Relaxed point defects in In2BeSiN4 (I-4)

Each is one defect in a periodic cell, named by the atoms that it adds and removes. Nearby atoms may have rearranged, and its site needn't be the most stable one. Unless it was free, the lattice is the bulk crystal's, which may come from another functional.

Be in place of one N atom (Be11In20N39Si10, charge +3), loosely relaxed in r2SCAN:
80
Lattice="-4.596 0 -8.645 -4.596 -9.192 0 -9.192 4.596 0" pbc="T T T"
In -13.607 -4.595 -8.585
In -9.234 -4.55 -8.626
Si -11.488 2.238 -8.56
In -9.384 -9.045 -8.536
Be -16.105 -4.705 -8.509
N -10.678 -5.746 -7.577
N -7.728 -3.421 -7.585
N -15.307 -1.167 -7.554
N -6.112 -1.171 -7.551
N -10.672 -1.133 -7.587
N -12.347 1.147 -7.553
N -7.718 1.184 -7.602
N -15.283 -5.729 -7.478
N -12.292 -3.366 -7.536
In -9.126 -6.951 -6.597
Be -11.463 -4.571 -6.461
Be -6.927 -4.567 -6.477
In -13.813 -2.287 -6.461
In -9.189 -2.263 -6.494
In -4.613 -2.288 -6.486
Be -11.506 -0.003 -6.48
Be -6.909 0.007 -6.473
In -9.126 2.269 -6.428
Be -15.925 -4.859 -6.109
N -12.647 -5.399 -5.378
N -8.079 -5.434 -5.426
N -14.938 -3.769 -5.354
N -5.74 -3.765 -5.404
N -10.319 -3.742 -5.398
N -12.672 -0.811 -5.395
N -8.063 -0.793 -5.385
N -10.331 0.842 -5.384
N -5.708 0.829 -5.411
N -3.465 -0.844 -5.345
In -11.449 -6.898 -4.364
Si -9.19 -4.58 -4.36
In -11.483 -2.26 -4.364
In -6.862 -2.268 -4.37
In -6.936 -6.873 -4.299
Si -13.782 -4.588 -4.308
Si -4.616 -4.588 -4.332
Si -9.186 0.029 -4.325
Si -4.609 0.021 -4.302
In -11.512 2.254 -4.272
N -10.002 -5.71 -3.272
N -5.438 -5.721 -3.277
N -12.979 -3.419 -3.277
N -8.362 -3.437 -3.283
N -10.006 -1.111 -3.251
N -8.395 -8.04 -3.241
N -3.799 -3.468 -3.24
N -5.434 -1.11 -3.247
N -8.365 1.172 -3.247
N -10.019 3.475 -3.246
Be -8.939 -2.124 -2.402
In -11.512 -4.582 -2.339
Be -9.326 2.252 -2.261
Be -9.206 -6.86 -2.158
Be -4.635 -6.865 -2.196
In -6.876 -4.562 -2.193
Be -4.614 -2.278 -2.153
In -11.499 0.03 -2.17
In -6.882 0.037 -2.157
In -2.328 0.009 -2.178
N -5.808 -7.672 -1.118
N -8.032 -6.04 -1.092
N -5.782 -3.097 -1.072
N -8.059 -1.478 -1.091
N -3.435 -1.465 -1.077
N -12.658 -1.43 -1.097
N -10.347 1.498 -1.068
N -5.785 1.517 -1.032
N -7.882 3.412 -0.783
N -10.733 -3.478 -0.625
Si -6.907 -6.855 -0.014
Si -6.891 -2.264 -0.003
Si -2.32 -2.288 -0.002
Si -11.575 -2.149 -0.002
In -9.206 0.003 -0.014
In -4.592 0.005 -0.008

Be in place of one N atom (Be11In20N39Si10, charge +5), loosely relaxed in r2SCAN:
80
Lattice="-4.596 0 -8.645 -4.596 -9.192 0 -9.192 4.596 0" pbc="T T T"
In -13.565 -4.629 -8.553
In -9.189 -0.006 -8.636
Be -16.035 -4.783 -8.504
Si -11.453 2.199 -8.527
N -10.705 -5.706 -7.63
N -7.751 -3.438 -7.585
N -10.674 -1.138 -7.58
N -7.699 1.17 -7.607
N -15.232 -5.759 -7.46
N -12.284 -3.361 -7.533
N -6.139 -1.217 -7.531
N -15.284 -1.137 -7.546
N -12.337 1.143 -7.524
Be -6.926 -4.539 -6.478
In -13.792 -2.278 -6.464
In -9.198 -2.268 -6.487
In -4.613 -2.299 -6.471
Be -11.502 -0.016 -6.467
Be -6.925 -0.005 -6.49
In -9.392 -6.716 -6.37
Be -11.486 -4.533 -6.447
In -9.091 2.236 -6.405
Be -15.862 -4.888 -6.091
N -12.635 -5.407 -5.366
N -8.061 -5.405 -5.397
N -14.918 -3.76 -5.361
N -10.32 -3.751 -5.388
N -5.749 -3.767 -5.401
N -12.669 -0.81 -5.386
N -8.065 -0.801 -5.384
N -3.459 -0.808 -5.394
N -10.329 0.833 -5.378
N -5.722 0.835 -5.441
In -11.486 -2.261 -4.365
In -6.86 -2.268 -4.372
In -6.909 -6.866 -4.309
Si -13.776 -4.588 -4.304
Si -4.62 -4.588 -4.334
Si -9.188 -4.542 -4.321
Si -9.193 0.008 -4.326
Si -4.6 0.031 -4.329
In -11.524 2.256 -4.311
In -6.912 2.286 -4.266
N -8.406 -8.011 -3.277
N -10.002 -5.701 -3.256
N -5.424 -5.724 -3.268
N -12.973 -3.426 -3.265
N -8.359 -3.423 -3.258
N -3.81 -3.448 -3.256
N -5.425 -1.093 -3.275
N -10.017 -1.121 -3.24
N -8.381 1.139 -3.224
N -10.029 3.476 -3.242
Be -8.92 -2.1 -2.405
In -11.498 -4.554 -2.321
Be -9.394 2.192 -2.321
Be -9.202 -6.856 -2.154
Be -4.614 -6.873 -2.212
In -6.872 -4.563 -2.196
Be -4.624 -2.267 -2.172
In -2.392 0.011 -2.234
In -11.507 0.066 -2.214
In -6.865 0.016 -2.142
N -5.768 -7.684 -1.105
N -8.018 -6.06 -1.105
N -5.79 -3.083 -1.09
N -8.071 -1.476 -1.081
N -3.442 -1.461 -1.083
N -12.646 -1.435 -1.086
N -10.36 1.505 -1.067
N -5.774 1.505 -1.031
N -7.819 3.419 -0.734
N -10.772 -3.493 -0.525
In -0.331 -0.115 -0.152
Si -11.395 -2.007 -0.138
Si -6.908 -6.88 -0.024
In -4.636 -4.526 -0.022
Si -6.889 -2.259 -0.004
Si -2.359 -2.314 0
In -9.167 0.047 -0.025

Be in place of one N atom (Be11In20N39Si10, charge -1), loosely relaxed in r2SCAN:
80
Lattice="-4.596 0 -8.645 -4.596 -9.192 0 -9.192 4.596 0" pbc="T T T"
In -9.187 -4.675 -8.618
In -9.185 -0.007 -8.638
Be -16.533 -4.033 -7.788
N -15.463 -5.54 -7.591
N -7.737 -3.469 -7.607
N -12.314 -3.418 -7.575
N -10.664 -1.162 -7.579
N -6.154 -1.209 -7.6
N -15.202 -1.122 -7.642
N -12.299 1.207 -7.556
N -7.747 1.187 -7.577
N -10.623 -5.84 -7.542
In -8.983 -7.164 -6.586
Be -11.457 -4.618 -6.492
Be -6.884 -4.603 -6.52
In -13.83 -2.307 -6.488
In -9.189 -2.326 -6.511
In -4.599 -2.227 -6.514
Be -11.492 0.009 -6.497
Be -6.909 -0.015 -6.492
In -9.213 2.367 -6.516
Be -15.987 -4.782 -6
N -12.652 -5.413 -5.394
N -8.063 -5.428 -5.429
N -10.319 -3.778 -5.406
N -5.699 -3.754 -5.42
N -12.655 -0.837 -5.4
N -8.069 -0.844 -5.441
N -5.747 0.755 -5.352
N -10.312 0.853 -5.444
N -14.883 -3.775 -5.273
N -3.458 -0.914 -5.222
In -11.425 -6.876 -4.375
Si -9.176 -4.606 -4.352
In -6.87 -2.281 -4.361
Si -9.171 0.006 -4.387
In -6.948 -6.881 -4.322
Si -13.74 -4.613 -4.263
In -11.477 -2.316 -4.335
Si -13.794 -0.012 -4.342
Si -4.629 -0.017 -4.259
In -11.472 2.194 -4.226
N -5.433 -5.737 -3.283
N -8.31 -3.456 -3.324
N -10.002 -1.103 -3.329
N -8.347 1.128 -3.335
N -8.406 -8.056 -3.226
N -10.012 -5.7 -3.247
N -12.931 -3.471 -3.237
N -3.791 -3.509 -3.234
N -5.445 -1.147 -3.205
N -10.011 3.443 -3.248
Be -9.096 -2.249 -2.274
In -6.88 -4.585 -2.18
Be -13.794 -2.309 -2.177
In -11.48 -0.048 -2.165
In -2.329 -0.017 -2.188
In -6.881 0.075 -2.17
Be -9.184 2.251 -2.215
Be -9.195 -6.856 -2.14
In -11.508 -4.575 -2.07
Be -4.617 -2.321 -2.136
N -10.193 -3.023 -1.272
N -8.042 2.979 -1.181
N -5.841 -7.699 -1.144
N -12.605 -1.493 -1.1
N -3.451 -1.491 -1.086
N -7.965 -1.427 -1.096
N -10.379 1.456 -1.108
N -8.037 -6.025 -1.046
N -5.755 -3.155 -1.041
N -5.73 1.521 -1.006
In -9.189 -4.5 -0.066
Si -11.355 -2.318 -0.12
In -0.099 -0.031 -0.085
Si -6.898 -6.889 -0.001
Si -6.882 -2.29 -0.007
Si -2.329 -2.338 -0.024
In -9.153 0.038 -0.018
Si -6.955 2.324 -0.024

Be in place of one N atom (Be11In20N39Si10, charge +2, atomic moments summing to 0.7 μB), loosely relaxed in r2SCAN:
80
Lattice="-4.596 0 -8.645 -4.596 -9.192 0 -9.192 4.596 0" pbc="T T T"
In -13.679 -4.576 -8.604
In -9.247 -4.551 -8.637
In -9.17 -0.015 -8.642
Si -11.482 2.185 -8.614
Be -16.249 -4.765 -8.507
Si -16.287 -2.142 -8.527
In -4.785 0.102 -8.524
N -10.692 -5.735 -7.569
N -12.312 -3.371 -7.557
N -7.741 -3.428 -7.585
N -15.281 -1.13 -7.55
N -10.671 -1.146 -7.584
N -12.336 1.126 -7.566
N -7.717 1.184 -7.593
N -15.319 -5.767 -7.522
N -6.14 -1.194 -7.54
In -9.068 -6.905 -6.622
Be -11.477 -4.57 -6.473
Be -6.913 -4.556 -6.465
In -13.814 -2.277 -6.471
In -9.188 -2.27 -6.485
Be -11.504 -0.004 -6.48
Be -6.9 0.012 -6.476
In -13.78 2.316 -6.5
In -9.142 2.276 -6.446
Be -15.944 -4.871 -6.15
N -12.655 -5.399 -5.388
N -8.06 -5.386 -5.385
N -14.943 -3.78 -5.378
N -10.329 -3.736 -5.389
N -5.72 -3.748 -5.402
N -12.667 -0.81 -5.39
N -8.058 -0.79 -5.383
N -10.327 0.846 -5.384
N -5.672 0.845 -5.437
N -3.447 -0.862 -5.327
In -11.426 -6.886 -4.382
In -6.853 -2.268 -4.373
In -11.481 -2.25 -4.352
In -6.931 -6.867 -4.316
Si -13.785 -4.582 -4.314
Si -9.188 -4.562 -4.344
Si -4.605 -4.579 -4.327
Si -9.175 0.044 -4.322
Si -4.591 0.025 -4.314
In -11.481 2.257 -4.236
N -9.999 -5.694 -3.261
N -5.438 -5.713 -3.278
N -12.985 -3.408 -3.285
N -8.366 -3.416 -3.265
N -9.997 -1.098 -3.254
N -5.422 -1.106 -3.261
N -8.341 1.182 -3.258
N -8.382 -8.036 -3.247
N -3.786 -3.468 -3.233
N -9.997 3.488 -3.233
Be -8.927 -2.099 -2.405
In -11.524 -4.57 -2.324
Be -9.194 -6.865 -2.16
Be -4.63 -6.854 -2.182
In -6.885 -4.564 -2.187
Be -4.605 -2.278 -2.161
In -6.872 0.034 -2.175
In -2.315 0.017 -2.172
Be -9.202 2.324 -2.165
In -11.483 0.026 -2.147
N -5.812 -7.67 -1.099
N -8.045 -6.028 -1.081
N -5.785 -3.091 -1.081
N -8.052 -1.47 -1.098
N -3.428 -1.471 -1.084
N -12.664 -1.41 -1.105
N -10.339 1.503 -1.062
N -5.741 1.47 -1.044
N -7.912 3.238 -0.941
N -10.856 -3.499 -0.547
Si -6.914 -6.846 -0.002
Si -6.896 -2.267 -0.009
Si -2.322 -2.303 -0.001
In -9.212 -0.004 -0.014

Be in place of one N atom (Be11In20N39Si10, charge +4, atomic moments summing to 0.6 μB), loosely relaxed in r2SCAN:
80
Lattice="-4.596 0 -8.645 -4.596 -9.192 0 -9.192 4.596 0" pbc="T T T"
In -13.582 -4.614 -8.565
In -9.235 -4.536 -8.643
In -4.845 0.057 -8.611
Be -16.069 -4.735 -8.502
Si -11.473 2.227 -8.539
N -10.691 -5.728 -7.598
N -7.736 -3.428 -7.588
N -15.293 -1.15 -7.55
N -10.673 -1.134 -7.586
N -7.707 1.177 -7.604
N -15.255 -5.738 -7.465
N -12.285 -3.362 -7.533
N -6.127 -1.197 -7.538
N -12.342 1.147 -7.537
In -9.236 -6.862 -6.516
Be -11.471 -4.555 -6.452
Be -6.929 -4.553 -6.476
In -13.801 -2.283 -6.461
In -9.194 -2.266 -6.492
In -4.616 -2.298 -6.476
Be -11.504 -0.009 -6.474
Be -6.922 -0.003 -6.479
In -9.109 2.253 -6.416
Be -15.895 -4.872 -6.097
N -12.642 -5.402 -5.374
N -8.076 -5.425 -5.417
N -14.929 -3.762 -5.357
N -5.748 -3.768 -5.4
N -10.321 -3.745 -5.395
N -12.67 -0.812 -5.39
N -8.066 -0.799 -5.384
N -3.464 -0.83 -5.367
N -10.331 0.837 -5.383
N -5.715 0.825 -5.424
In -11.484 -2.263 -4.363
In -6.865 -2.269 -4.368
In -11.469 -6.899 -4.331
In -6.927 -6.871 -4.303
Si -13.78 -4.588 -4.308
Si -9.194 -4.567 -4.347
Si -4.619 -4.591 -4.333
Si -9.191 0.017 -4.326
Si -4.602 0.022 -4.31
In -11.522 2.253 -4.293
N -8.398 -8.032 -3.251
N -10.005 -5.708 -3.265
N -5.433 -5.724 -3.272
N -12.978 -3.423 -3.27
N -8.363 -3.435 -3.274
N -5.432 -1.103 -3.258
N -10.026 3.472 -3.251
N -3.808 -3.46 -3.247
N -10.013 -1.117 -3.245
N -8.371 1.159 -3.244
Be -8.93 -2.116 -2.405
In -11.513 -4.578 -2.332
Be -9.37 2.216 -2.305
Be -9.206 -6.859 -2.154
Be -4.625 -6.87 -2.205
In -6.877 -4.562 -2.194
Be -4.62 -2.272 -2.161
In -11.504 0.048 -2.194
In -6.877 0.032 -2.151
In -2.346 0.007 -2.198
N -5.792 -7.674 -1.112
N -8.027 -6.05 -1.099
N -5.787 -3.091 -1.081
N -8.065 -1.477 -1.088
N -3.439 -1.463 -1.08
N -12.653 -1.432 -1.093
N -10.352 1.5 -1.074
N -5.785 1.516 -1.03
N -7.851 3.436 -0.739
N -10.741 -3.485 -0.586
Si -11.475 -2.072 -0.079
Si -6.91 -6.862 -0.018
Si -6.89 -2.26 -0.005
Si -2.335 -2.298 -0.005
In -9.184 0.027 -0.024
In -4.594 0.003 -0.003

Be in place of one Si atom (Be11In20N40Si9, charge -2), loosely relaxed in r2SCAN:
80
Lattice="-4.596 0 -8.645 -4.596 -9.192 0 -9.192 4.596 0" pbc="T T T"
In -9.193 -4.614 -8.623
Si -11.494 -2.301 -8.641
In -4.613 -0.001 -8.641
Si -11.491 2.295 -8.643
N -15.245 -5.766 -7.591
N -10.662 -5.773 -7.568
N -16.9 -3.433 -7.596
N -12.32 -3.425 -7.567
N -7.717 -3.438 -7.578
N -15.256 -1.164 -7.592
N -10.662 -1.167 -7.581
N -6.085 -1.173 -7.589
N -12.316 1.172 -7.576
N -7.741 1.169 -7.603
Be -16.1 -4.623 -6.472
Be -11.489 -4.604 -6.48
Be -6.891 -4.595 -6.481
In -13.804 -2.297 -6.475
In -9.18 -2.293 -6.486
Be -11.49 0.013 -6.484
Be -6.885 0.025 -6.473
In -9.191 2.295 -6.475
In -9.2 -6.969 -6.432
In -4.586 -2.231 -6.442
N -12.651 -5.427 -5.378
N -8.062 -5.422 -5.404
N -14.906 -3.771 -5.387
N -10.321 -3.767 -5.396
N -5.72 -3.775 -5.405
N -12.653 -0.829 -5.397
N -8.077 -0.826 -5.393
N -3.436 -0.801 -5.416
N -10.328 0.828 -5.379
N -5.759 0.795 -5.416
In -6.945 -6.939 -4.295
Si -13.786 -4.603 -4.316
Si -9.185 -4.597 -4.33
In -11.488 -2.298 -4.325
In -6.846 -2.256 -4.306
Si -13.791 -0.004 -4.33
Si -9.196 0.002 -4.317
Be -4.6 -0.004 -4.318
In -6.853 2.246 -4.348
In -11.531 2.347 -4.346
N -10.019 -5.714 -3.26
N -5.421 -5.736 -3.271
N -12.957 -3.465 -3.253
N -8.361 -3.459 -3.273
N -3.771 -3.48 -3.26
N -10.021 -1.134 -3.253
N -8.393 -8.038 -3.23
N -5.398 -1.164 -3.229
N -8.372 1.125 -3.246
N -10.015 3.467 -3.244
Be -9.167 -6.903 -2.182
Be -4.602 -6.894 -2.166
In -11.489 -4.609 -2.164
In -6.886 -4.592 -2.181
Be -9.182 -2.294 -2.166
Be -4.622 -2.286 -2.175
In -11.493 0.012 -2.17
In -6.835 -0.013 -2.212
In -2.36 0.011 -2.205
Be -9.193 2.3 -2.168
N -5.763 -7.719 -1.067
N -8.014 -6.047 -1.062
N -10.355 -3.122 -1.077
N -12.615 -1.471 -1.073
N -8.022 -1.473 -1.063
N -3.431 -1.492 -1.064
N -10.358 1.468 -1.068
N -5.77 1.486 -1.069
N -8.029 3.125 -1.062
N -5.766 -3.145 -1.045
Si -6.892 -6.892 -0.001
In -9.191 -4.593 -0.001
Si -11.489 -2.302 -0.004
Si -2.3 -2.304 -0.001
In -9.174 0.013 -0.002
In -4.601 -0.001 -0.034

Be in place of one Si atom (Be11In20N40Si9, charge -1, atomic moments summing to 0.8 μB), loosely relaxed in r2SCAN:
80
Lattice="-4.596 0 -8.645 -4.596 -9.192 0 -9.192 4.596 0" pbc="T T T"
In -9.187 -4.615 -8.63
Si -6.887 -2.303 -8.642
In -13.78 0.008 -8.634
Si -11.491 2.297 -8.642
N -15.244 -5.765 -7.591
N -10.664 -5.766 -7.575
N -16.904 -3.432 -7.588
N -12.317 -3.423 -7.577
N -7.72 -3.435 -7.577
N -15.259 -1.169 -7.578
N -10.662 -1.166 -7.585
N -6.079 -1.172 -7.584
N -12.313 1.168 -7.577
N -7.735 1.173 -7.603
In -9.201 -6.944 -6.456
Be -16.094 -4.622 -6.477
Be -11.492 -4.6 -6.479
Be -6.886 -4.602 -6.477
In -13.799 -2.3 -6.473
In -9.191 -2.294 -6.486
In -4.584 -2.249 -6.451
Be -11.492 0.013 -6.484
Be -6.886 0.024 -6.481
In -9.19 2.296 -6.477
N -12.654 -5.423 -5.383
N -8.067 -5.439 -5.389
N -14.916 -3.773 -5.385
N -10.323 -3.769 -5.398
N -5.725 -3.77 -5.399
N -12.655 -0.828 -5.392
N -8.07 -0.827 -5.393
N -3.432 -0.824 -5.417
N -10.326 0.825 -5.386
N -5.768 0.802 -5.423
Be -4.534 0.063 -4.408
In -6.929 -6.935 -4.295
Si -13.786 -4.601 -4.315
Si -9.195 -4.598 -4.327
Si -4.598 -4.594 -4.327
In -11.489 -2.3 -4.325
In -6.874 -2.273 -4.332
Si -9.197 0.003 -4.322
In -11.512 2.335 -4.345
In -6.865 2.261 -4.345
N -10.021 -5.717 -3.258
N -5.419 -5.732 -3.267
N -12.958 -3.464 -3.254
N -8.365 -3.462 -3.267
N -3.764 -3.476 -3.254
N -10.016 -1.135 -3.257
N -8.374 1.13 -3.253
N -8.402 -8.059 -3.22
N -5.45 -1.19 -3.167
N -10.011 3.467 -3.245
Be -9.184 -6.91 -2.177
Be -4.602 -6.895 -2.165
In -11.492 -4.606 -2.164
In -6.891 -4.595 -2.182
Be -9.19 -2.293 -2.167
Be -4.556 -2.301 -2.153
In -11.485 0.004 -2.168
In -6.876 0.012 -2.181
In -2.338 0.005 -2.195
Be -9.193 2.301 -2.165
N -5.763 -7.723 -1.068
N -8.018 -6.052 -1.071
N -10.36 -3.124 -1.07
N -5.768 -3.137 -1.059
N -12.619 -1.47 -1.073
N -8.033 -1.468 -1.067
N -3.423 -1.491 -1.062
N -10.355 1.464 -1.065
N -5.769 1.482 -1.067
N -8.028 3.124 -1.063
Si -6.894 -6.893 -0.01
In -9.189 -4.595 -0.007
Si -11.492 -2.297 -0.001
Si -6.901 -2.289 -0.001
In -4.598 0.001 -0.025
In -0.011 -0.002 -0.001

Be in place of one In atom (Be11In19N40Si10, charge -1), loosely relaxed in r2SCAN:
80
Lattice="-4.596 0 -8.645 -4.596 -9.192 0 -9.192 4.596 0" pbc="T T T"
Si -11.428 -6.906 -8.572
Si -16.144 -2.29 -8.586
Si -11.509 2.316 -8.636
In -9.181 -9.113 -8.526
In -9.203 -4.674 -8.541
N -15.29 -5.733 -7.575
N -12.281 -3.459 -7.59
N -7.718 -3.428 -7.587
N -15.243 -1.161 -7.579
N -10.654 -1.173 -7.589
N -6.072 -1.173 -7.582
N -12.319 1.162 -7.58
N -7.731 1.161 -7.563
N -10.511 -5.928 -7.425
N -17.053 -3.259 -7.426
Be -9.192 -6.888 -6.482
Be -11.435 -4.644 -6.475
Be -6.947 -4.642 -6.505
Be -16.133 -4.542 -6.478
In -13.768 -2.317 -6.499
In -9.165 -2.28 -6.48
In -4.62 -2.319 -6.484
Be -11.487 -0.002 -6.49
Be -6.838 0.049 -6.493
In -9.206 2.316 -6.487
N -8.232 -5.568 -5.543
N -5.555 0.969 -5.54
N -12.649 -5.419 -5.398
N -14.913 -3.772 -5.402
N -10.319 -3.753 -5.397
N -5.761 -3.803 -5.392
N -12.655 -0.831 -5.4
N -8.025 -0.799 -5.382
N -3.463 -0.844 -5.403
N -10.317 0.824 -5.391
In -11.402 -6.901 -4.437
In -6.977 -6.889 -4.445
Si -9.202 -4.657 -4.379
Si -4.581 0.057 -4.383
Si -13.784 -4.595 -4.333
Si -4.615 -4.622 -4.334
In -11.479 -2.297 -4.322
In -6.895 -2.305 -4.311
Si -9.171 0.018 -4.319
In -11.494 2.3 -4.324
N -8.355 -8.058 -3.252
N -5.449 -5.766 -3.299
N -12.959 -3.466 -3.265
N -8.36 -3.518 -3.289
N -3.786 -3.477 -3.278
N -10.002 -1.121 -3.254
N -5.42 -1.094 -3.301
N -8.333 1.166 -3.282
N -10.017 3.47 -3.268
N -10.023 -5.729 -3.243
Be -9.176 -6.89 -2.152
Be -4.609 -6.903 -2.169
In -11.505 -4.609 -2.16
In -6.876 -4.634 -2.164
Be -9.199 -2.314 -2.164
Be -4.586 -2.3 -2.173
In -11.51 -0.004 -2.154
In -6.882 0.027 -2.181
In -2.277 0.028 -2.166
Be -9.183 2.329 -2.165
N -5.753 -7.726 -1.055
N -5.737 -3.158 -1.063
N -12.629 -1.47 -1.075
N -8.002 -1.487 -1.084
N -3.42 -1.467 -1.086
N -10.357 1.471 -1.084
N -5.766 1.49 -1.052
N -7.982 -6.072 -1.009
N -10.4 -3.129 -1.028
N -8.052 3.155 -1.03
In -9.194 -4.599 -0.006
Si -6.87 -2.32 -0.011
Si -2.297 -2.298 -0.009
In -9.189 -0.01 -0.019
In -4.584 0.007 -0.005

Si in place of one N atom (Be10In20N39Si11, charge +1), loosely relaxed in r2SCAN:
80
Lattice="-4.596 0 -8.645 -4.596 -9.192 0 -9.192 4.596 0" pbc="T T T"
In -9.195 -4.638 -8.636
Si -11.481 -2.277 -8.644
In -9.2 0.001 -8.633
Si -16.688 -3.917 -7.678
N -10.657 -5.8 -7.567
N -15.505 -5.471 -7.585
N -7.745 -3.47 -7.596
N -12.31 -3.405 -7.559
N -6.155 -1.215 -7.576
N -15.187 -1.115 -7.634
N -10.673 -1.147 -7.572
N -12.302 1.236 -7.555
N -7.737 1.184 -7.586
In -9.194 -6.982 -6.453
Be -11.471 -4.59 -6.482
Be -6.891 -4.59 -6.51
In -13.796 -2.281 -6.468
In -9.196 -2.312 -6.506
In -4.615 -2.253 -6.482
Be -11.491 0.022 -6.491
Be -6.918 -0.016 -6.484
In -9.156 2.327 -6.467
Be -15.915 -4.842 -5.916
N -12.654 -5.403 -5.381
N -8.063 -5.424 -5.419
N -10.323 -3.773 -5.401
N -5.716 -3.762 -5.404
N -12.651 -0.811 -5.388
N -8.073 -0.834 -5.43
N -5.765 0.772 -5.351
N -10.314 0.86 -5.429
N -14.875 -3.746 -5.262
N -3.465 -0.899 -5.232
In -6.881 -2.275 -4.355
Si -9.176 0.002 -4.367
In -11.464 -6.878 -4.312
In -6.934 -6.863 -4.296
Si -9.18 -4.589 -4.343
Si -4.608 -4.602 -4.327
In -11.478 -2.297 -4.336
Si -4.639 -0.004 -4.261
Si -13.74 -4.593 -4.248
In -11.481 2.192 -4.216
N -10.005 -5.704 -3.255
N -5.424 -5.733 -3.262
N -8.321 -3.451 -3.314
N -10.011 -1.103 -3.306
N -8.362 1.127 -3.303
N -8.419 -8.034 -3.241
N -12.921 -3.461 -3.221
N -3.8 -3.492 -3.223
N -5.447 -1.135 -3.21
N -10.025 3.461 -3.245
Be -9.101 -2.255 -2.262
In -6.877 -4.57 -2.183
Be -13.791 -2.305 -2.177
In -11.483 -0.012 -2.174
In -2.379 -0.009 -2.212
In -6.883 0.06 -2.155
Be -9.196 2.259 -2.219
Be -9.2 -6.847 -2.144
In -11.468 -4.576 -2.128
Be -4.625 -2.307 -2.132
N -10.199 -3.055 -1.239
N -8.044 3.037 -1.194
N -5.838 -7.701 -1.145
N -8.038 -6.027 -1.057
N -12.599 -1.483 -1.084
N -3.458 -1.481 -1.073
N -7.984 -1.43 -1.084
N -10.378 1.472 -1.09
N -5.765 -3.138 -1.042
N -5.744 1.547 -0.998
Si -11.289 -2.205 -0.176
In -0.23 -0.144 -0.204
In -9.139 -4.509 -0.054
Si -6.908 -6.887 -0.014
Si -2.345 -2.339 -0.01
In -9.14 0.061 -0.022
Si -6.974 2.34 -0.033

Si in place of one N atom (Be10In20N39Si11, charge +3), loosely relaxed in r2SCAN:
80
Lattice="-4.596 0 -8.645 -4.596 -9.192 0 -9.192 4.596 0" pbc="T T T"
In -13.65 -4.634 -8.619
Si -16.124 -1.979 -8.577
Si -16.478 -4.21 -7.943
N -10.643 -5.786 -7.591
N -7.756 -3.462 -7.593
N -12.304 -3.399 -7.585
N -6.146 -1.25 -7.574
N -10.683 -1.156 -7.602
N -12.308 1.175 -7.568
N -7.705 1.161 -7.606
N -15.418 -5.626 -7.536
N -15.182 -1.045 -7.543
In -9.077 -6.922 -6.587
Be -11.454 -4.595 -6.482
Be -6.891 -4.536 -6.46
In -13.764 -2.274 -6.474
In -9.199 -2.291 -6.508
Be -11.493 -0.004 -6.5
Be -6.881 -0.023 -6.523
In -13.783 2.312 -6.491
In -9.112 2.251 -6.445
Be -15.85 -4.913 -5.919
N -5.652 0.811 -5.474
N -12.638 -5.416 -5.402
N -8.038 -5.406 -5.402
N -10.319 -3.769 -5.411
N -5.713 -3.752 -5.388
N -12.641 -0.821 -5.384
N -8.048 -0.828 -5.433
N -10.317 0.825 -5.425
N -14.878 -3.756 -5.324
N -3.436 -0.87 -5.308
In -11.411 -6.911 -4.389
Si -9.181 -4.58 -4.354
In -6.853 -2.27 -4.375
Si -9.164 -0.004 -4.375
In -6.906 -6.862 -4.301
Si -13.735 -4.601 -4.284
In -11.472 -2.302 -4.347
Si -13.789 -0.004 -4.33
Si -4.594 0.016 -4.314
In -11.472 2.198 -4.245
N -8.385 -8.034 -3.269
N -9.984 -5.713 -3.267
N -5.407 -5.734 -3.263
N -8.36 -3.432 -3.275
N -9.994 -1.125 -3.286
N -5.424 -1.105 -3.262
N -8.334 1.124 -3.334
N -10.007 3.456 -3.269
N -12.926 -3.458 -3.237
N -3.789 -3.479 -3.242
Be -8.904 -2.095 -2.439
Be -9.176 -6.875 -2.167
Be -4.61 -6.904 -2.177
In -11.525 -4.684 -2.233
In -6.874 -4.576 -2.205
Be -4.612 -2.284 -2.168
In -11.485 0.005 -2.196
In -2.355 -0.015 -2.223
In -6.861 0.058 -2.179
Be -9.182 2.243 -2.245
N -8.019 2.98 -1.19
N -5.786 -7.733 -1.124
N -8.005 -6.061 -1.091
N -5.791 -3.096 -1.102
N -8.053 -1.465 -1.118
N -3.445 -1.487 -1.093
N -12.649 -1.408 -1.068
N -10.377 1.464 -1.105
N -5.717 1.501 -1.024
N -10.828 -3.45 -0.533
In -0.228 -0.208 -0.181
In -9.151 0.062 -0.053
Si -6.873 -6.905 -0.02
In -4.665 -4.541 -0.009
Si -2.35 -2.351 -0.021
Si -6.901 -2.271 -0.033
In -4.582 -0.022 -0.001
Si -6.946 2.241 -0.045
